Relaxed structures: Cmc21 Sr2Nb2O7(010) on F-43m AlP(100)

4 cells of Sr2Nb2O7(010) on 6 of AlP(100), with [100] along [01-1]; the film is strained by +1.4% and −2.5% in the plane and +0.8% along its normal. The learned potential PET-MAD placed the film on the substrate, for up to three pairs of terminations. DFT then relaxed up to 6 Å on each side of the interface, with the rest of the substrate held and the rest of the film rigid, and the same atoms of each slab alone.

The interface (42 Al, 32 Nb, 112 O, 42 P and 32 Sr atoms), relaxed in r2SCAN+rVV10:
260
Lattice="0 7.7267 0 -11.59 -3.8633 0 0 0 57.6" pbc="T T F"
Al -9.655 -1.929 6.893
P -5.792 -0.247 6.865
P -9.658 0.253 6.866
P -1.931 0.253 6.866
Al -5.791 1.935 6.893
P -9.656 3.616 6.865
P -1.929 3.616 6.865
P -5.794 4.116 6.866
Al -1.928 5.798 6.893
Al -11.589 -3.863 8.273
Al -7.725 0 8.273
Al -3.864 -0.003 8.276
Al -7.727 3.86 8.276
Al -3.862 3.863 8.273
Al 0 3.86 8.276
P -11.572 -1.934 9.666
P -7.743 -1.933 9.663
P -7.709 1.929 9.666
P -3.88 1.931 9.663
P -3.846 5.792 9.666
P -0.017 5.794 9.663
Al -9.655 -1.931 11.04
Al -9.658 1.931 11.016
Al -5.792 1.932 11.04
Al -1.932 1.931 11.016
Al -5.795 5.794 11.016
Al -1.929 5.796 11.04
P -9.658 0 12.393
P -5.795 0 12.393
P -1.932 0 12.393
P -9.658 3.863 12.393
P -5.795 3.863 12.393
P -1.932 3.863 12.393
Al -7.727 0 13.759
Al -3.863 0 13.759
Al 0 0 13.759
Al -7.727 3.863 13.759
Al -3.863 3.863 13.759
Al 0 3.863 13.759
P -7.727 -1.932 15.124
P -7.727 1.932 15.124
P -3.863 1.932 15.124
P 0 1.932 15.124
P -3.863 5.795 15.124
P 0 5.795 15.124
Al -9.658 -1.932 16.49
Al -5.795 -1.932 16.49
Al -9.658 1.932 16.49
Al -5.795 1.932 16.49
Al -1.932 1.932 16.49
Al -1.932 5.795 16.49
P -9.658 0 17.856
P -5.795 0 17.856
P -1.932 0 17.856
P -9.658 3.863 17.856
P -5.795 3.863 17.856
P -1.932 3.863 17.856
Al -7.716 0.025 19.236
Al -7.715 3.868 19.158
Al -0.042 3.856 19.24
Al -0.017 7.714 19.197
Al -3.844 -0.018 19.25
Al -3.849 3.87 19.264
P -0.122 1.888 20.537
P -7.659 -1.98 20.595
P -3.829 1.915 20.596
P -7.711 2.022 20.637
P -3.788 5.798 20.647
P -0.128 5.815 20.56
Al -9.759 -1.925 21.781
Al -9.823 1.962 21.875
Al -5.652 -1.856 22.065
Al -1.976 1.763 22.096
Al -5.661 1.938 22.051
Al -1.914 5.836 22.18
Al -7.709 3.903 22.438
P -9.425 -0.002 23.027
P -9.836 3.914 23.218
P -6.134 0.055 23.345
P -1.761 3.74 23.332
P -5.685 3.905 23.425
P -2.047 -0.019 23.672
Al -11.259 -0.578 24.175
Al -4.263 0.104 24.603
O -10.556 -1.367 25.636
Sr -8.271 0.197 25.704
Sr -3.19 4.069 25.768
O -4.363 -1.276 25.881
O -4.356 1.509 25.861
O -10.111 1.854 25.936
Sr -8.943 4.033 26.094
O -7.196 -1.969 26.295
O -7.141 2.315 26.285
O -1.374 5.62 26.454
O -1.544 2.393 26.624
Sr -2.464 0.087 26.982
Nb -5.684 -1.771 27.229
Nb -5.638 2.069 27.213
O -11.389 -3.67 27.306
Nb -11.505 -1.663 27.314
Nb -11.361 1.967 27.251
O -5.126 4.015 27.425
O -5.89 0.146 27.601
O -11.03 0.135 27.911
O -9.485 -2.04 28.57
O -3.732 6.209 28.647
O -3.724 1.804 28.65
O -9.523 2.378 28.652
O -6.562 -1.898 29.091
O -6.557 2.192 29.086
O -0.799 6.022 29.142
O -0.764 2.024 29.186
Nb -8.353 -1.815 29.984
Nb -8.333 2.124 30.001
Nb -2.551 2.051 30.044
Nb -2.539 5.969 30.03
O -8.15 0.149 30.178
Sr -5.471 0.146 30.213
O -2.389 4.01 30.238
Sr -11.189 -3.727 30.265
Sr -5.438 4.019 30.31
Sr -11.298 0.169 30.353
O -2.269 0.152 30.414
O -8.074 4.021 30.436
O -9.724 -1.786 31.392
O -9.724 2.078 31.392
O -3.929 2.078 31.392
O -3.929 5.941 31.392
O -6.831 -1.778 31.861
O -6.831 2.085 31.861
O -1.036 2.085 31.861
O -1.036 5.949 31.861
O -11.017 0.156 32.922
O -5.222 0.156 32.922
O -11.017 4.02 32.922
O -5.222 4.02 32.922
Sr -8.338 0.158 32.972
Sr -2.543 0.158 32.972
Sr -8.338 4.021 32.972
Sr -2.543 4.021 32.972
Nb -11.234 -1.76 33.229
Nb -5.439 -1.76 33.229
Nb -11.234 2.103 33.229
Nb -5.439 2.103 33.229
O -9.456 -1.785 34.121
O -9.456 2.078 34.121
O -3.661 2.078 34.121
O -3.661 5.942 34.121
O -6.57 -1.792 34.655
O -6.57 2.071 34.655
O -0.775 2.071 34.655
O -0.775 5.935 34.655
O -8.263 0.151 35.644
O -2.468 0.151 35.644
O -8.263 4.014 35.644
O -2.468 4.015 35.644
Nb -8.533 -1.774 35.982
Nb -8.533 2.09 35.982
Nb -2.738 2.09 35.982
Nb -2.738 5.953 35.982
O -10.049 -1.778 36.982
O -10.049 2.086 36.982
O -4.254 2.086 36.982
O -4.254 5.949 36.982
Sr -5.85 0.163 37.171
Sr -0.055 0.163 37.171
Sr -5.85 4.026 37.171
Sr -0.055 4.026 37.171
O -7.334 -1.777 37.418
O -7.334 2.087 37.418
O -1.539 2.087 37.418
O -1.539 5.95 37.418
O -10.229 0.154 39.261
O -4.434 0.154 39.261
O -10.229 4.017 39.261
O -4.434 4.017 39.261
Sr -8.744 -1.773 39.507
Sr -8.744 2.09 39.507
Sr -2.949 2.09 39.507
Sr -2.949 5.953 39.507
O -7.149 0.149 39.695
O -1.353 0.149 39.695
O -7.149 4.012 39.695
O -1.353 4.012 39.695
Nb -11.428 -3.714 40.696
Nb -11.428 0.15 40.696
Nb -5.633 0.15 40.696
Nb -5.633 4.013 40.696
O -11.165 -1.784 41.033
O -5.37 -1.784 41.033
O -11.165 2.08 41.033
O -5.37 2.08 41.033
O -9.471 0.145 42.027
O -3.676 0.145 42.027
O -9.471 4.008 42.027
O -3.676 4.008 42.027
O -6.558 0.146 42.558
O -0.763 0.146 42.558
O -6.558 4.009 42.558
O -0.763 4.009 42.558
Nb -8.335 0.174 43.449
Nb -2.54 0.174 43.449
Nb -8.335 4.038 43.449
Nb -2.54 4.038 43.449
Sr -11.233 -1.776 43.704
Sr -5.438 -1.776 43.704
Sr -11.233 2.087 43.704
Sr -5.438 2.087 43.704
O -8.121 -1.774 43.754
O -8.121 2.089 43.754
O -2.326 2.089 43.754
O -2.326 5.952 43.754
O -9.724 0.146 44.821
O -3.929 0.146 44.821
O -9.724 4.009 44.821
O -3.929 4.009 44.821
O -6.831 0.153 45.289
O -1.036 0.153 45.289
O -6.831 4.017 45.289
O -1.036 4.017 45.289
O -11.01 -1.779 46.342
O -11.01 2.085 46.342
O -5.215 2.084 46.342
O -5.215 5.948 46.342
Sr -8.327 -1.774 46.422
Sr -8.327 2.09 46.422
Sr -2.532 2.09 46.422
Sr -2.532 5.953 46.422
Nb -11.205 -3.709 46.643
Nb -11.205 0.155 46.643
Nb -5.41 0.155 46.643
Nb -5.41 4.018 46.643
O -9.452 0.156 47.539
O -3.657 0.156 47.539
O -9.452 4.019 47.539
O -3.657 4.019 47.539
O -6.523 0.152 48.097
O -0.728 0.152 48.097
O -6.523 4.016 48.097
O -0.728 4.016 48.097
O -8.362 -1.774 49.078
O -8.362 2.089 49.078
O -2.567 2.089 49.078
O -2.567 5.952 49.078
Nb -8.64 0.157 49.499
Nb -2.845 0.157 49.499
Nb -8.64 4.02 49.499
Nb -2.845 4.02 49.499
Sr -5.952 -1.772 50.087
Sr -5.952 2.091 50.087
Sr -0.157 2.091 50.087
Sr -0.157 5.955 50.087
O -10.208 0.156 50.39
O -4.413 0.156 50.39
O -10.208 4.02 50.39
O -4.413 4.019 50.39
O -7.337 0.155 50.778
O -1.542 0.155 50.778
O -7.337 4.019 50.778
O -1.542 4.019 50.778

The strained slab of Cmc21 Sr2Nb2O7(010) alone (32 Nb, 112 O and 32 Sr atoms), relaxed in r2SCAN+rVV10:
176
Lattice="0 7.7267 0 -11.59 -3.8633 0 0 0 38.4" pbc="T T F"
O -10.237 -1.781 6.762
O -10.237 2.08 6.762
O -4.442 2.08 6.762
O -4.442 5.946 6.762
O -7.305 -1.783 7.155
O -7.305 2.082 7.155
O -1.51 2.083 7.155
O -1.51 5.943 7.155
Sr -8.846 0.15 7.441
Sr -3.051 0.15 7.444
Sr -8.848 4.013 7.44
Sr -3.053 4.013 7.438
Nb -11.532 -1.782 8.047
Nb -5.737 -1.782 8.047
Nb -11.532 2.08 8.047
Nb -5.737 2.081 8.047
O -11.268 -3.714 8.47
O -11.262 0.149 8.475
O -5.472 0.149 8.473
O -5.468 4.012 8.472
O -9.457 -1.786 9.456
O -9.457 2.086 9.456
O -3.662 2.079 9.456
O -3.662 5.946 9.456
O -6.584 -1.783 10
O -6.584 2.081 10
O -0.789 2.081 10
O -0.789 5.944 10
Nb -8.326 -1.783 10.902
Nb -8.326 2.082 10.902
Nb -2.531 2.081 10.902
Nb -2.531 5.945 10.902
Sr -11.243 -3.712 11.117
Sr -11.245 0.151 11.12
Sr -5.449 0.151 11.118
Sr -5.448 4.014 11.119
O -8.13 0.148 11.198
O -2.333 0.149 11.2
O -8.128 4.012 11.202
O -2.334 4.012 11.2
O -9.745 -1.789 12.253
O -9.745 2.075 12.253
O -3.951 2.075 12.253
O -3.951 5.938 12.253
O -6.853 -1.781 12.721
O -6.853 2.082 12.721
O -1.058 2.082 12.721
O -1.058 5.946 12.721
O -11.038 0.153 13.782
Sr -8.36 0.155 13.833
O -5.243 0.153 13.782
Sr -2.565 0.155 13.833
O -11.038 4.017 13.782
Sr -8.36 4.019 13.833
O -5.243 4.017 13.782
Sr -2.565 4.019 13.833
Nb -11.255 -1.763 14.09
Nb -5.46 -1.763 14.09
Nb -11.255 2.1 14.09
Nb -5.46 2.1 14.09
O -9.477 -1.788 14.982
O -9.477 2.076 14.982
O -3.682 2.075 14.982
O -3.682 5.939 14.982
O -6.591 -1.795 15.515
O -6.591 2.069 15.515
O -0.796 2.069 15.515
O -0.796 5.932 15.515
O -8.284 0.148 16.504
O -2.49 0.148 16.504
O -8.284 4.012 16.504
O -2.49 4.012 16.504
Nb -8.555 -1.777 16.842
Nb -8.555 2.087 16.842
Nb -2.76 2.087 16.842
Nb -2.76 5.95 16.842
O -10.071 -1.78 17.842
O -10.071 2.083 17.842
O -4.276 2.083 17.842
O -4.276 5.946 17.842
Sr -5.871 0.16 18.031
Sr -0.076 0.16 18.031
Sr -5.871 4.023 18.031
Sr -0.076 4.023 18.031
O -7.355 -1.78 18.278
O -7.355 2.084 18.278
O -1.56 2.084 18.278
O -1.56 5.947 18.278
O -10.25 0.151 20.121
O -4.455 0.151 20.121
O -10.25 4.014 20.121
O -4.455 4.014 20.121
Sr -8.765 -1.776 20.367
Sr -8.765 2.087 20.367
Sr -2.97 2.087 20.367
Sr -2.97 5.951 20.367
O -7.17 0.146 20.555
O -1.375 0.146 20.555
O -7.17 4.009 20.555
O -1.375 4.009 20.555
Nb -11.449 -3.716 21.556
Nb -11.449 0.147 21.556
Nb -5.654 0.147 21.556
Nb -5.654 4.01 21.556
O -11.187 -1.786 21.893
O -5.391 -1.786 21.893
O -11.187 2.077 21.893
O -5.391 2.077 21.893
O -9.493 0.142 22.887
O -3.698 0.142 22.887
O -9.493 4.005 22.887
O -3.698 4.005 22.887
O -6.58 0.143 23.418
O -0.785 0.143 23.418
O -6.58 4.006 23.418
O -0.785 4.006 23.418
Nb -8.357 0.172 24.31
Nb -2.562 0.172 24.31
Nb -8.357 4.035 24.31
Nb -2.562 4.035 24.31
Sr -11.254 -1.779 24.564
O -8.142 -1.777 24.614
Sr -5.459 -1.779 24.564
Sr -11.254 2.084 24.564
O -8.142 2.086 24.614
Sr -5.459 2.084 24.564
O -2.347 2.086 24.614
O -2.347 5.949 24.614
O -9.745 0.143 25.681
O -3.951 0.143 25.681
O -9.745 4.006 25.681
O -3.951 4.007 25.681
O -6.853 0.151 26.15
O -1.058 0.151 26.15
O -6.853 4.014 26.15
O -1.058 4.014 26.15
O -11.031 -1.782 27.202
O -11.031 2.082 27.202
O -5.236 2.082 27.202
O -5.236 5.945 27.202
Sr -8.348 -1.777 27.282
Sr -8.348 2.087 27.282
Sr -2.553 2.087 27.282
Sr -2.553 5.95 27.282
Nb -11.226 -3.712 27.503
Nb -11.226 0.152 27.503
Nb -5.431 0.152 27.503
Nb -5.431 4.015 27.503
O -9.473 0.153 28.399
O -3.678 0.153 28.399
O -9.473 4.016 28.399
O -3.678 4.016 28.399
O -6.544 0.15 28.957
O -0.749 0.15 28.957
O -6.544 4.013 28.957
O -0.749 4.013 28.957
O -8.384 -1.777 29.938
O -8.384 2.086 29.938
O -2.589 2.086 29.938
O -2.589 5.95 29.938
Nb -8.661 0.154 30.36
Nb -2.866 0.154 30.36
Nb -8.661 4.018 30.36
Nb -2.866 4.018 30.36
Sr -5.973 -1.775 30.948
Sr -5.973 2.089 30.948
Sr -0.178 2.089 30.948
Sr -0.178 5.952 30.948
O -10.23 0.153 31.25
O -4.435 0.153 31.25
O -10.23 4.017 31.25
O -4.435 4.017 31.25
O -7.358 0.152 31.638
O -1.563 0.152 31.638
O -7.358 4.016 31.638
O -1.563 4.016 31.638

The interface (42 Al, 32 Nb, 112 O, 42 P and 32 Sr atoms), relaxed in r2SCAN+rVV10:
260
Lattice="0 7.7267 0 -11.59 -3.8633 0 0 0 60.48" pbc="T T F"
P -5.793 -0.013 6.835
P -9.656 3.85 6.835
P -1.929 3.85 6.835
Al -7.234 -0.001 8.527
Al -4.359 0.002 8.531
Al -11.097 3.862 8.527
Al -8.222 3.865 8.531
Al -3.37 3.862 8.527
Al -0.495 3.865 8.531
P -11.588 -1.932 9.799
P -7.73 -1.93 9.802
P -7.725 1.931 9.799
P -3.867 1.934 9.802
P -3.861 5.794 9.799
P -0.004 5.797 9.802
Al -9.658 -1.901 11.182
Al -9.657 1.899 11.178
Al -1.93 1.899 11.178
Al -5.795 1.963 11.182
Al -5.793 5.763 11.178
Al -1.932 5.826 11.182
P -5.794 -0.003 12.519
P -9.658 3.861 12.519
P -1.931 3.861 12.519
P -9.659 0 12.558
P -1.932 0 12.558
P -5.795 3.864 12.558
Al -7.727 0 13.899
Al -3.863 0 13.899
Al 0 0 13.899
Al -7.727 3.863 13.899
Al -3.863 3.863 13.899
Al 0 3.863 13.899
P -7.727 -1.932 15.265
P -7.727 1.932 15.265
P -3.863 1.932 15.265
P 0 1.932 15.265
P -3.863 5.795 15.265
P 0 5.795 15.265
Al -9.658 -1.932 16.631
Al -5.795 -1.932 16.631
Al -9.658 1.932 16.631
Al -5.795 1.932 16.631
Al -1.932 1.932 16.631
Al -1.932 5.795 16.631
P -9.658 0 17.997
P -5.795 0 17.997
P -1.932 0 17.997
P -9.658 3.863 17.997
P -5.795 3.863 17.997
P -1.932 3.863 17.997
Al -7.727 0 19.363
Al -3.863 0 19.363
Al 0 0 19.363
Al -7.727 3.863 19.363
Al -3.863 3.863 19.363
Al 0 3.863 19.363
P -11.553 -1.932 20.726
P -7.731 -1.932 20.742
P -11.568 1.932 20.723
P -3.888 1.932 20.718
P -3.869 5.795 20.731
P -7.713 1.932 20.776
Al -1.934 1.931 22.021
Al -9.636 -1.932 22.142
Al -5.806 -1.932 22.105
Al -9.673 1.931 22.136
Al -1.91 5.795 22.069
Al -5.761 1.932 22.159
P -1.926 0.025 23.395
P -1.926 3.838 23.395
P -9.673 0.002 23.548
P -5.782 -0.034 23.542
P -9.673 3.861 23.548
P -5.782 3.897 23.542
Al -3.778 -0.444 24.767
Al -7.722 0.491 24.81
Al -0.075 0.45 24.791
Al -7.722 3.372 24.81
Al -0.075 3.412 24.792
Al -3.778 4.306 24.767
P -3.136 5.795 26.281
P -0.279 1.931 26.425
P -7.533 1.932 26.477
O -5.231 -0.037 28.724
O -11.031 0.159 28.702
O -11.031 3.694 28.701
O -5.231 3.891 28.723
Sr -9.762 -1.937 28.906
O -8.092 -0.16 29.069
O -2.286 0.094 29.101
O -2.286 3.76 29.1
O -8.092 4.014 29.07
Sr -3.894 1.927 29.43
Sr -3.754 5.79 29.442
Sr -9.501 1.927 29.467
Nb -6.542 -0.051 29.993
Nb -0.725 -0.006 30
Nb -6.541 3.905 29.993
Nb -0.725 3.86 30
O -6.457 1.927 30.305
O -0.294 1.927 30.364
O -0.72 5.79 30.429
O -6.131 -1.936 30.513
O -10.316 0.205 31.424
O -4.494 0.169 31.41
O -10.316 3.649 31.424
O -4.493 3.686 31.41
O -7.419 -0.014 31.931
O -1.617 0.062 31.936
O -1.617 3.791 31.936
O -7.418 3.867 31.931
Nb -9.162 0.017 32.836
Nb -3.355 0.023 32.847
Nb -9.162 3.837 32.836
Nb -3.355 3.831 32.847
Sr -6.262 1.928 33.029
O -3.191 5.79 33.035
Sr -0.479 5.792 33.023
O -9.031 -1.937 33.075
Sr -6.306 -1.935 33.094
Sr -0.457 1.928 33.081
O -8.887 1.926 33.201
O -3.13 1.926 33.228
O -10.575 -0.01 34.194
O -4.78 -0.01 34.194
O -10.575 3.853 34.194
O -4.78 3.853 34.194
O -7.682 -0.003 34.662
O -1.887 -0.003 34.662
O -7.682 3.861 34.662
O -1.887 3.861 34.662
O -6.072 -1.932 35.723
O -6.072 1.932 35.723
O -0.277 1.932 35.723
O -0.277 5.795 35.723
Sr -9.189 -1.93 35.774
Sr -9.189 1.933 35.774
Sr -3.394 1.933 35.774
Sr -3.394 5.797 35.774
Nb -6.29 0.015 36.031
Nb -0.495 0.015 36.031
Nb -6.29 3.878 36.031
Nb -0.495 3.878 36.031
O -10.306 -0.01 36.923
O -4.511 -0.01 36.923
O -10.306 3.854 36.923
O -4.511 3.854 36.923
O -7.42 -0.017 37.457
O -1.625 -0.017 37.457
O -7.42 3.847 37.457
O -1.625 3.847 37.457
O -9.114 -1.937 38.445
O -9.114 1.927 38.445
O -3.319 1.927 38.445
O -3.319 5.79 38.445
Nb -9.384 0.002 38.783
Nb -3.589 0.002 38.783
Nb -9.384 3.865 38.783
Nb -3.589 3.865 38.783
O -10.9 -0.002 39.783
O -5.105 -0.002 39.783
O -10.9 3.861 39.783
O -5.105 3.861 39.783
Sr -6.7 -1.925 39.972
Sr -6.7 1.938 39.972
Sr -0.905 1.938 39.972
Sr -0.905 5.801 39.972
O -8.185 -0.001 40.219
O -2.39 -0.001 40.219
O -8.185 3.862 40.219
O -2.39 3.862 40.219
O -11.08 -1.934 42.062
O -11.08 1.929 42.062
O -5.285 1.929 42.062
O -5.285 5.793 42.062
Sr -9.594 0.002 42.308
Sr -3.799 0.002 42.308
Sr -9.594 3.865 42.308
Sr -3.799 3.865 42.308
O -7.999 -1.939 42.496
O -7.999 1.924 42.496
O -2.204 1.924 42.496
O -2.204 5.787 42.496
Nb -6.484 -1.938 43.497
Nb -6.484 1.925 43.497
Nb -0.688 1.925 43.497
Nb -0.688 5.789 43.497
O -6.221 -0.008 43.835
O -0.426 -0.008 43.835
O -6.221 3.855 43.835
O -0.426 3.855 43.835
O -10.322 -1.943 44.828
O -10.322 1.92 44.828
O -4.527 1.92 44.828
O -4.527 5.783 44.828
O -7.409 -1.942 45.359
O -7.409 1.921 45.359
O -1.614 1.921 45.359
O -1.614 5.784 45.359
Nb -9.186 -1.913 46.251
Nb -9.186 1.95 46.251
Nb -3.391 1.95 46.251
Nb -3.391 5.813 46.251
Sr -6.288 -0.001 46.505
Sr -0.494 -0.001 46.505
Sr -6.288 3.863 46.505
Sr -0.494 3.863 46.505
O -8.972 0.001 46.555
O -3.177 0.001 46.555
O -8.972 3.864 46.555
O -3.177 3.864 46.555
O -10.575 -1.942 47.623
O -10.575 1.921 47.623
O -4.78 1.921 47.623
O -4.78 5.785 47.623
O -7.682 -1.935 48.091
O -7.682 1.929 48.091
O -1.887 1.929 48.091
O -1.887 5.792 48.091
O -6.066 -0.003 49.143
O -0.27 -0.003 49.143
O -6.066 3.86 49.143
O -0.27 3.86 49.143
Sr -9.177 0.002 49.223
Sr -3.382 0.002 49.223
Sr -9.177 3.865 49.223
Sr -3.382 3.865 49.223
Nb -6.261 -1.933 49.444
Nb -6.261 1.93 49.444
Nb -0.466 1.93 49.444
Nb -0.466 5.793 49.444
O -10.302 -1.932 50.34
O -10.302 1.931 50.34
O -4.507 1.931 50.34
O -4.507 5.794 50.34
O -7.373 -1.936 50.898
O -7.373 1.928 50.898
O -1.578 1.928 50.898
O -1.578 5.791 50.898
O -9.213 0.001 51.879
O -3.418 0.001 51.879
O -9.213 3.864 51.879
O -3.418 3.864 51.879
Nb -9.49 -1.931 52.301
Nb -9.49 1.932 52.301
Nb -3.695 1.932 52.301
Nb -3.695 5.796 52.301
Sr -6.802 0.003 52.889
Sr -1.007 0.003 52.889
Sr -6.802 3.867 52.889
Sr -1.007 3.867 52.889
O -11.059 -1.932 53.191
O -11.059 1.932 53.191
O -5.264 1.932 53.191
O -5.264 5.795 53.191
O -8.187 -1.933 53.579
O -8.187 1.931 53.579
O -2.392 1.931 53.579
O -2.392 5.794 53.579
